Relaxed structures: Al0.25Ga0.75As0.375Sb0.625/In0.5Al0.375Ga0.125As on InP(001)

Each layer is strained to the substrate's lattice, and an alloy is one quasirandom cell.

A superlattice of the two layers (Al12As35Ga22In14Sb13), relaxed in r2SCAN:
96
Lattice="8.3226 0 0 0 8.3226 0 0 0 35.5682" pbc="T T T"
Ga 4.177 4.174 0.802
Ga 8.307 4.208 0.756
Ga 8.306 8.278 0.891
Ga 4.178 8.306 0.954
Sb 2.064 4.187 2.31
Sb 6.26 4.169 2.345
As 2.059 8.281 2.303
As 6.264 8.3 2.338
Al 1.985 1.964 3.735
Ga 6.318 1.976 3.772
Ga 2.079 6.328 3.82
Ga 6.244 6.33 3.83
As 0.005 2.047 5.199
As 0 6.27 5.202
As 4.162 6.283 5.213
Sb 4.154 2.051 5.258
Al 0 4.165 6.542
Al 8.322 8.315 6.578
Ga 4.166 4.29 6.681
Ga 4.166 8.202 6.732
Sb 2.043 4.209 8.217
Sb 6.283 4.2 8.229
Sb 2.041 8.281 8.217
Sb 6.284 8.283 8.229
Al 2.084 2.069 9.747
Ga 6.239 2.065 9.751
Ga 1.972 6.263 9.859
Ga 6.352 6.258 9.866
Sb 4.166 2.033 11.336
Sb 8.318 2.044 11.332
As 0.003 6.288 11.335
Sb 4.16 6.267 11.329
Ga 0.002 4.275 12.709
Ga 4.16 4.154 12.825
Ga 8.321 8.219 12.905
Ga 4.164 8.305 12.985
Sb 2.041 4.166 14.32
Sb 6.281 4.182 14.308
As 2.064 8.277 14.347
As 6.259 8.272 14.341
Ga 6.345 1.98 15.734
Al 1.969 1.962 15.779
Ga 2.096 6.304 15.841
Ga 6.227 6.308 15.844
As 8.301 2.028 17.203
Sb 4.187 2.119 17.227
As 4.164 6.212 17.243
As 8.32 6.283 17.165
In 8.303 4.182 18.721
Ga 4.186 4.261 18.747
In 8.297 8.294 18.82
In 4.188 8.238 18.888
As 2.183 4.186 20.171
As 6.144 4.277 20.258
As 2.062 8.321 20.371
As 6.263 8.223 20.461
In 2.127 2.15 21.826
In 6.2 2.143 21.821
Al 6.22 6.194 21.82
In 2.104 6.193 21.853
As 0 2.201 23.347
As 8.208 6.125 23.257
As 4.28 6.234 23.347
As 4.165 2.089 23.469
Al 4.19 4.195 24.753
Ga 8.281 4.193 24.759
Al 4.195 8.291 24.754
In 8.282 8.298 24.754
As 2.081 4.273 26.056
As 6.23 4.166 26.17
As 2.189 8.219 26.165
As 6.123 0.007 26.281
In 2.118 2.124 27.579
Al 6.21 2.124 27.584
Al 2.111 6.206 27.566
Al 6.212 6.21 27.573
As -0.001 6.23 28.851
As 8.214 2.093 28.973
As 4.164 6.123 28.974
As 4.277 2.207 29.091
Ga 4.201 4.203 30.535
In 8.287 4.203 30.514
In 4.199 8.293 30.468
In 8.277 8.281 30.47
As 2.176 4.165 31.938
As 2.078 0.009 31.961
As 6.149 4.278 32.067
As 6.235 8.209 32.096
In 2.095 2.08 33.528
In 6.229 2.077 33.529
In 2.116 6.254 33.517
Al 6.213 6.253 33.553
As 8.237 6.268 34.968
As 4.163 2.043 35.126
As 0 2.06 35.097
As 4.253 6.277 35.054
